Relaxed structures from a DFT study of CH3NHCHCH adsorbed on Co/Si-terminated CoSi(100)

They can include metastable forms and reference structures, such as a clean host or a free molecule. Learned potentials proposed many of the starting structures, and made any amorphous part.

A slab (C3Co48H6NSi48), relaxed in rev-vdW-DF2 with the first 48 atoms held:
106
Lattice="12.4992 0 0 -3.1248 9.3744 0 0 0 25" pbc="T T F"
Co 0 2.219 6
Co 6.25 2.219 6
Co 3.125 5.344 6
Co 9.374 5.344 6
Co 0 8.469 6
Co 6.25 8.469 6
Si 0.983 0 6.055
Si 7.232 0 6.055
Si 4.107 3.125 6.055
Si 10.357 3.125 6.055
Si 0.983 6.25 6.055
Si 7.232 6.25 6.055
Si 4.687 0.58 6.874
Si 10.937 0.58 6.874
Co 2.468 1.562 6.929
Co 8.718 1.562 6.929
Si 1.562 3.704 6.874
Si 7.812 3.704 6.874
Co -0.657 4.687 6.929
Co 5.593 4.687 6.929
Si -1.562 6.829 6.874
Si 4.687 6.829 6.874
Co 2.468 7.812 6.929
Co 8.718 7.812 6.929
Co 4.687 2.468 8.21
Co 10.937 2.468 8.21
Co 1.562 5.593 8.21
Co 7.812 5.593 8.21
Co -1.562 8.718 8.21
Co 4.687 8.718 8.21
Si 0.58 1.562 8.264
Si 6.829 1.562 8.264
Si 3.704 4.687 8.264
Si 9.954 4.687 8.264
Si 0.58 7.812 8.264
Si 6.829 7.812 8.264
Co 5.344 0 9.139
Co 11.594 0 9.139
Si 3.125 0.983 9.084
Si 9.374 0.983 9.084
Co 2.219 3.125 9.139
Co 8.469 3.125 9.139
Si 0 4.107 9.084
Si 6.25 4.107 9.084
Co -0.906 6.25 9.139
Co 5.344 6.25 9.139
Si 3.125 7.232 9.084
Si 9.374 7.232 9.084
Co 0.013 2.215 10.421
Co 6.264 2.217 10.425
Co 3.136 5.342 10.427
Co 9.384 5.335 10.424
Co 0.011 8.463 10.425
Co 6.268 8.483 10.429
Si 7.241 0.007 10.492
Si 4.11 3.127 10.494
Si 10.352 3.111 10.498
Si 0.983 6.248 10.493
Si 7.232 6.249 10.485
Si -2.141 9.372 10.494
Si 4.689 0.57 11.296
Si 10.956 0.567 11.305
Co 2.49 1.533 11.309
Si 1.575 3.693 11.297
Si 7.817 3.7 11.321
Co -0.641 4.649 11.31
Co 5.604 4.673 11.309
Si -1.554 6.813 11.298
Si 4.691 6.824 11.303
Co 2.484 7.788 11.308
Co 8.733 7.78 11.304
Co 8.739 1.552 11.385
Co 4.741 2.499 12.615
Co 10.967 2.461 12.616
Co 1.609 5.614 12.612
Co 7.847 5.624 12.604
Co -1.511 8.726 12.608
Co 4.738 8.732 12.598
Si 0.613 1.541 12.842
Si 6.845 1.553 12.773
Si 9.95 4.645 12.785
Si 3.737 4.679 12.848
Si 0.609 7.784 12.855
Si 6.858 7.809 12.854
Co 2.223 3.069 13.398
Si 0.113 4.047 13.441
Co -0.926 6.167 13.405
Co 5.329 6.217 13.424
Co 2.211 9.329 13.394
Co 8.496 9.312 13.397
Si 3.23 0.944 13.471
Si 6.316 4.115 13.488
Si 3.217 7.213 13.472
Si 9.466 7.183 13.451
Si 9.504 0.883 13.61
Co 8.4 3.118 13.55
C 8.564 1.663 15.037
H 7.6 1.229 15.323
H 10.933 2.733 15.421
H 10.675 5.236 15.681
C 8.944 2.791 15.789
N 10.227 3.187 16.012
H 8.208 3.283 16.435
C 10.565 4.499 16.511
H -0.985 4.46 17.061
H 9.769 4.854 17.181

A slab (C3Co48H6NSi48), relaxed in rev-vdW-DF2 with the first 48 atoms held:
106
Lattice="12.4992 0 0 -3.1248 9.3744 0 0 0 25" pbc="T T F"
Co 0 2.219 6
Co 6.25 2.219 6
Co 3.125 5.344 6
Co 9.374 5.344 6
Co 0 8.469 6
Co 6.25 8.469 6
Si 0.983 0 6.055
Si 7.232 0 6.055
Si 4.107 3.125 6.055
Si 10.357 3.125 6.055
Si 0.983 6.25 6.055
Si 7.232 6.25 6.055
Si 4.687 0.58 6.874
Si 10.937 0.58 6.874
Co 2.468 1.562 6.929
Co 8.718 1.562 6.929
Si 1.562 3.704 6.874
Si 7.812 3.704 6.874
Co -0.657 4.687 6.929
Co 5.593 4.687 6.929
Si -1.562 6.829 6.874
Si 4.687 6.829 6.874
Co 2.468 7.812 6.929
Co 8.718 7.812 6.929
Co 4.687 2.468 8.21
Co 10.937 2.468 8.21
Co 1.562 5.593 8.21
Co 7.812 5.593 8.21
Co -1.562 8.718 8.21
Co 4.687 8.718 8.21
Si 0.58 1.562 8.264
Si 6.829 1.562 8.264
Si 3.704 4.687 8.264
Si 9.954 4.687 8.264
Si 0.58 7.812 8.264
Si 6.829 7.812 8.264
Co 5.344 0 9.139
Co 11.594 0 9.139
Si 3.125 0.983 9.084
Si 9.374 0.983 9.084
Co 2.219 3.125 9.139
Co 8.469 3.125 9.139
Si 0 4.107 9.084
Si 6.25 4.107 9.084
Co -0.906 6.25 9.139
Co 5.344 6.25 9.139
Si 3.125 7.232 9.084
Si 9.374 7.232 9.084
Co 0.011 2.227 10.428
Co 6.259 2.213 10.426
Co 3.144 5.341 10.422
Co 9.391 5.35 10.423
Co 0.011 8.462 10.422
Co 6.263 8.466 10.428
Si 4.109 3.12 10.494
Si 10.358 3.135 10.495
Si 0.988 6.247 10.48
Si 7.235 6.25 10.493
Si -2.147 9.366 10.494
Si 4.108 9.372 10.492
Si 4.691 0.565 11.303
Si 10.94 0.585 11.291
Co 2.482 1.528 11.306
Co 8.729 1.541 11.307
Si 1.581 3.691 11.298
Si 7.818 3.692 11.299
Co -0.644 4.686 11.337
Co 5.609 4.661 11.308
Si -1.547 6.808 11.331
Si 4.697 6.82 11.305
Co 2.49 7.783 11.303
Co 8.731 7.776 11.347
Co 4.725 2.478 12.615
Co 10.979 2.517 12.614
Co 1.629 5.608 12.589
Co 7.858 5.596 12.595
Co -1.541 8.71 12.598
Co 4.728 8.742 12.614
Si 6.847 1.537 12.846
Si 3.745 4.668 12.845
Si 0.598 7.774 12.78
Si 6.854 7.797 12.833
Si 0.618 1.546 12.852
Si 9.98 4.694 12.857
Co 2.228 3.068 13.399
Co 8.457 3.071 13.405
Co 5.342 6.198 13.412
Co 2.192 9.308 13.414
Co 8.445 9.37 13.36
Si 3.199 0.917 13.468
Si 9.469 0.956 13.453
Si 0.121 4.05 13.455
Si 6.342 4.07 13.466
Co -0.855 6.146 13.52
Si 3.22 7.192 13.471
Si 9.443 7.183 13.579
C 9.261 7.066 15.45
H -0.443 7.567 15.397
N -0.841 6.62 15.521
H 1.087 5.847 15.908
H 8.317 7.237 15.976
C -2.139 6.789 16.16
C 0.096 5.853 16.378
H -0.266 4.819 16.462
H -2.122 6.697 17.253
H 0.162 6.299 17.385

A slab (C3Co48H6NSi48), relaxed in rev-vdW-DF2 with the first 48 atoms held:
106
Lattice="12.4992 0 0 -3.1248 9.3744 0 0 0 25" pbc="T T F"
Co 0 2.219 6
Co 6.25 2.219 6
Co 3.125 5.344 6
Co 9.374 5.344 6
Co 0 8.469 6
Co 6.25 8.469 6
Si 0.983 0 6.055
Si 7.232 0 6.055
Si 4.107 3.125 6.055
Si 10.357 3.125 6.055
Si 0.983 6.25 6.055
Si 7.232 6.25 6.055
Si 4.687 0.58 6.874
Si 10.937 0.58 6.874
Co 2.468 1.562 6.929
Co 8.718 1.562 6.929
Si 1.562 3.704 6.874
Si 7.812 3.704 6.874
Co -0.657 4.687 6.929
Co 5.593 4.687 6.929
Si -1.562 6.829 6.874
Si 4.687 6.829 6.874
Co 2.468 7.812 6.929
Co 8.718 7.812 6.929
Co 4.687 2.468 8.21
Co 10.937 2.468 8.21
Co 1.562 5.593 8.21
Co 7.812 5.593 8.21
Co -1.562 8.718 8.21
Co 4.687 8.718 8.21
Si 0.58 1.562 8.264
Si 6.829 1.562 8.264
Si 3.704 4.687 8.264
Si 9.954 4.687 8.264
Si 0.58 7.812 8.264
Si 6.829 7.812 8.264
Co 5.344 0 9.139
Co 11.594 0 9.139
Si 3.125 0.983 9.084
Si 9.374 0.983 9.084
Co 2.219 3.125 9.139
Co 8.469 3.125 9.139
Si 0 4.107 9.084
Si 6.25 4.107 9.084
Co -0.906 6.25 9.139
Co 5.344 6.25 9.139
Si 3.125 7.232 9.084
Si 9.374 7.232 9.084
Co 0.018 2.217 10.423
Co 6.266 2.226 10.423
Co 3.138 5.341 10.427
Co 9.385 5.335 10.423
Co 0.009 8.463 10.425
Co 6.261 8.478 10.428
Si 7.234 0.01 10.494
Si 4.11 3.126 10.492
Si 10.361 3.124 10.483
Si 0.983 6.248 10.492
Si 7.228 6.239 10.494
Si -2.14 9.37 10.493
Si 4.69 0.568 11.299
Si 10.96 0.568 11.297
Co 2.484 1.537 11.307
Co 8.733 1.561 11.34
Si 1.572 3.696 11.304
Si 7.831 3.684 11.335
Co -0.638 4.658 11.306
Co 5.608 4.651 11.347
Si -1.559 6.813 11.301
Si 4.69 6.837 11.289
Co 2.481 7.792 11.305
Co 8.732 7.777 11.304
Co 4.732 2.474 12.593
Co 11.001 2.485 12.595
Co 1.604 5.619 12.611
Co 7.834 5.586 12.6
Co -1.521 8.728 12.612
Co 4.73 8.769 12.615
Si 0.623 1.544 12.846
Si 6.846 1.566 12.835
Si 9.959 4.642 12.808
Si 3.73 4.675 12.829
Si 0.6 7.789 12.845
Si 6.871 7.794 12.852
Si 9.511 0.911 13.448
Co 2.219 3.075 13.409
Co -0.929 6.184 13.405
Co 5.321 6.249 13.354
Co 2.207 9.322 13.405
Co 8.486 9.314 13.397
Si 3.218 0.948 13.467
Co 8.503 3.001 13.537
Si 0.1 4.068 13.467
Si 3.22 7.208 13.452
Si 9.453 7.167 13.461
Si 6.328 4.067 13.581
C 6.105 3.961 15.449
N 8.409 3.151 15.583
H 8.529 2.157 15.82
H 10.49 3.436 15.85
H 9.51 4.93 15.889
H 5.176 4.241 15.955
C 7.148 3.574 16.187
C 9.55 3.878 16.203
H 7.145 3.54 17.284
H 9.499 3.822 17.303

A slab (C3Co48H6NSi48), relaxed in rev-vdW-DF2 with the first 48 atoms held:
106
Lattice="12.4992 0 0 -3.1248 9.3744 0 0 0 25" pbc="T T F"
Co 0 2.219 6
Co 6.25 2.219 6
Co 3.125 5.344 6
Co 9.374 5.344 6
Co 0 8.469 6
Co 6.25 8.469 6
Si 0.983 0 6.055
Si 7.232 0 6.055
Si 4.107 3.125 6.055
Si 10.357 3.125 6.055
Si 0.983 6.25 6.055
Si 7.232 6.25 6.055
Si 4.687 0.58 6.874
Si 10.937 0.58 6.874
Co 2.468 1.562 6.929
Co 8.718 1.562 6.929
Si 1.562 3.704 6.874
Si 7.812 3.704 6.874
Co -0.657 4.687 6.929
Co 5.593 4.687 6.929
Si -1.562 6.829 6.874
Si 4.687 6.829 6.874
Co 2.468 7.812 6.929
Co 8.718 7.812 6.929
Co 4.687 2.468 8.21
Co 10.937 2.468 8.21
Co 1.562 5.593 8.21
Co 7.812 5.593 8.21
Co -1.562 8.718 8.21
Co 4.687 8.718 8.21
Si 0.58 1.562 8.264
Si 6.829 1.562 8.264
Si 3.704 4.687 8.264
Si 9.954 4.687 8.264
Si 0.58 7.812 8.264
Si 6.829 7.812 8.264
Co 5.344 0 9.139
Co 11.594 0 9.139
Si 3.125 0.983 9.084
Si 9.374 0.983 9.084
Co 2.219 3.125 9.139
Co 8.469 3.125 9.139
Si 0 4.107 9.084
Si 6.25 4.107 9.084
Co -0.906 6.25 9.139
Co 5.344 6.25 9.139
Si 3.125 7.232 9.084
Si 9.374 7.232 9.084
Co 0.017 2.23 10.43
Co 6.263 2.216 10.424
Co 3.138 5.341 10.419
Co 9.385 5.343 10.422
Co 0.013 8.466 10.422
Co 6.26 8.466 10.427
Si 4.109 3.123 10.492
Si 10.363 3.129 10.495
Si 0.977 6.242 10.497
Si 7.232 6.251 10.493
Si -2.141 9.372 10.487
Si 4.107 9.373 10.495
Si 4.698 0.565 11.3
Si 10.942 0.573 11.304
Co 2.488 1.528 11.309
Co 8.736 1.538 11.309
Si 1.58 3.688 11.302
Si 7.817 3.697 11.299
Co 5.61 4.661 11.31
Si -1.552 6.823 11.312
Si 4.69 6.817 11.304
Co 2.48 7.779 11.313
Co 8.73 7.796 11.308
Co -0.64 4.667 11.374
Co 4.744 2.485 12.604
Co 10.993 2.482 12.605
Co 1.592 5.583 12.598
Co 7.858 5.622 12.611
Co -1.522 8.744 12.604
Co 4.732 8.736 12.613
Si 6.867 1.544 12.847
Si 3.73 4.674 12.841
Si 9.972 4.68 12.794
Si 0.596 7.783 12.84
Si 6.858 7.8 12.844
Si 0.611 1.554 12.852
Co 2.252 3.055 13.395
Co 8.466 3.08 13.398
Co 5.336 6.196 13.405
Co 2.215 9.315 13.402
Co 8.456 9.333 13.421
Si 3.236 0.93 13.46
Si 9.47 0.961 13.472
Si 6.354 4.071 13.47
Co -0.954 6.236 13.508
Si 3.211 7.184 13.472
Si 9.448 7.222 13.473
Si 0.134 4.013 13.598
C -0.705 4.838 15.055
H 10.875 4.41 15.477
H 0.817 6.339 15.454
C -0.213 6.016 15.639
H -0.999 8.748 16.21
N -0.827 6.676 16.671
H -1.803 6.423 16.82
C -0.511 8.071 16.935
H 0.576 8.216 16.861
H -0.83 8.338 17.951

A slab (C3Co48H6NSi48), relaxed in rev-vdW-DF2 with the first 48 atoms held:
106
Lattice="12.4992 0 0 -3.1248 9.3744 0 0 0 25" pbc="T T F"
Co 0 2.219 6
Co 6.25 2.219 6
Co 3.125 5.344 6
Co 9.374 5.344 6
Co 0 8.469 6
Co 6.25 8.469 6
Si 0.983 0 6.055
Si 7.232 0 6.055
Si 4.107 3.125 6.055
Si 10.357 3.125 6.055
Si 0.983 6.25 6.055
Si 7.232 6.25 6.055
Si 4.687 0.58 6.874
Si 10.937 0.58 6.874
Co 2.468 1.562 6.929
Co 8.718 1.562 6.929
Si 1.562 3.704 6.874
Si 7.812 3.704 6.874
Co -0.657 4.687 6.929
Co 5.593 4.687 6.929
Si -1.562 6.829 6.874
Si 4.687 6.829 6.874
Co 2.468 7.812 6.929
Co 8.718 7.812 6.929
Co 4.687 2.468 8.21
Co 10.937 2.468 8.21
Co 1.562 5.593 8.21
Co 7.812 5.593 8.21
Co -1.562 8.718 8.21
Co 4.687 8.718 8.21
Si 0.58 1.562 8.264
Si 6.829 1.562 8.264
Si 3.704 4.687 8.264
Si 9.954 4.687 8.264
Si 0.58 7.812 8.264
Si 6.829 7.812 8.264
Co 5.344 0 9.139
Co 11.594 0 9.139
Si 3.125 0.983 9.084
Si 9.374 0.983 9.084
Co 2.219 3.125 9.139
Co 8.469 3.125 9.139
Si 0 4.107 9.084
Si 6.25 4.107 9.084
Co -0.906 6.25 9.139
Co 5.344 6.25 9.139
Si 3.125 7.232 9.084
Si 9.374 7.232 9.084
Co 0.016 2.208 10.428
Co 6.227 2.205 10.442
Co 3.138 5.347 10.433
Co 9.38 5.338 10.418
Co 0.018 8.478 10.424
Co 6.272 8.46 10.42
Si 0.985 0.003 10.488
Si 4.094 3.11 10.537
Si 10.36 3.122 10.482
Si 0.987 6.259 10.481
Si 7.231 6.25 10.488
Si 4.113 9.364 10.478
Si 4.704 0.6 11.329
Si 10.946 0.568 11.305
Co 8.749 1.533 11.279
Si 1.553 3.706 11.297
Si 7.814 3.696 11.29
Co 5.598 4.636 11.336
Co -0.653 4.665 11.29
Si -1.561 6.807 11.295
Si 4.705 6.816 11.3
Co 2.48 7.814 11.334
Co 8.736 7.792 11.308
Co 2.51 1.537 11.369
Co 10.97 2.496 12.602
Co 1.589 5.636 12.6
Co 7.857 5.617 12.597
Co -1.555 8.693 12.599
Co 4.753 8.729 12.587
Si 6.897 1.534 12.715
Si 0.586 1.562 12.801
Si 9.973 4.665 12.836
Si 3.709 4.752 12.818
Si 0.632 7.732 12.848
Si 6.871 7.8 12.842
Co 4.704 2.495 12.897
Si 3.133 0.656 13.436
Co 8.448 3.061 13.401
Co 2.178 3.18 13.413
Co -0.935 6.189 13.416
Co 5.35 6.202 13.412
Co 8.456 9.329 13.419
Si 9.46 0.951 13.481
Si 0.063 4.093 13.453
Si 6.385 4.092 13.489
Si 3.236 7.206 13.493
Si 9.441 7.182 13.48
Co 2.266 9.306 13.451
C 3.427 2.072 14.579
C 4.792 2.173 14.973
H 2.687 2.772 15.113
N 5.501 0.906 15.219
H 6.503 1.127 15.326
H 5.099 2.988 15.646
H 0.879 9.279 16.322
C 5.049 0.214 16.452
H 2.548 8.697 16.596
H 5.129 0.877 17.33
